Relaxed structures: CdHgPCl

The amount of Te in CdHgPCl was varied, by putting it in place of one P atom in cells of 32 and 16 atoms. In each cell the atoms and the lattice relaxed.

CdHgPCl (Pmm2), relaxed in rev-vdW-DF2 (VASP):
{"group": "Pmm2", "cell": {"a": 4.506, "b": 4.512, "c": 5.541}, "sites": [["Cd", "1a", 0, 0, 0.5187], ["Cl", "1b", 0, 0.5, 0.7865], ["Hg", "1d", 0.5, 0.5, 0.1453], ["P", "1c", 0.5, 0, 0.3133]]}

Te substituting for P in CdHgPCl (Pmm2), 12.5% Te, relaxed in rev-vdW-DF2 (VASP):
{"group": "Fmm2", "cell": {"a": 18.119, "b": 18.454, "c": 11.056}, "sites": [["Cd", "8d", 0.1255, 0, 0.1384], ["Cd", "8d", 0.1332, 0, 0.6427], ["Cd", "16e", 0.1281, 0.2471, 0.6372], ["Cl", "16e", 0.1204, 0.1225, 0.7678], ["Cl", "16e", 0.1276, 0.1265, 0.2667], ["Hg", "8c", 0, 0.1234, 0.9598], ["Hg", "8c", 0, 0.1438, 0.4231], ["Hg", "16e", 0.2477, 0.1251, 0.9486], ["P", "4a", 0, 0, 0.0401], ["P", "8b", 0.25, 0.25, 0.0277], ["P", "8c", 0, 0.2459, 0.0448], ["P", "8d", 0.2471, 0, 0.0271], ["Te", "4a", 0, 0, 0.5061]]}

Te substituting for P in CdHgPCl (Pmm2), 25% Te, relaxed in rev-vdW-DF2 (VASP):
16
Lattice="4.8031 4.4399 5.2148 -4.8031 4.4399 -5.2148 -4.8031 -4.4399 5.2148" pbc="T T T"
Cd -4.803 4.203 -2.417
Hg -1.965 6.66 -0.971
P -4.803 2.22 -0.868
Hg -2.268 2.22 -0.747
Cl -7.572 -0.126 1.181
Cl -2.034 -0.126 1.181
Cl -2.034 4.566 1.181
Cd -4.803 -0.201 1.956
P -4.803 2.22 2.781
Cd 0 4.677 2.797
P -4.803 -2.22 3.465
Hg -2.839 2.22 4.244
Te 0 2.22 4.398
Hg -2.535 -2.22 4.467
Cl -2.769 0.126 6.396
Cd 0 0.201 7.171
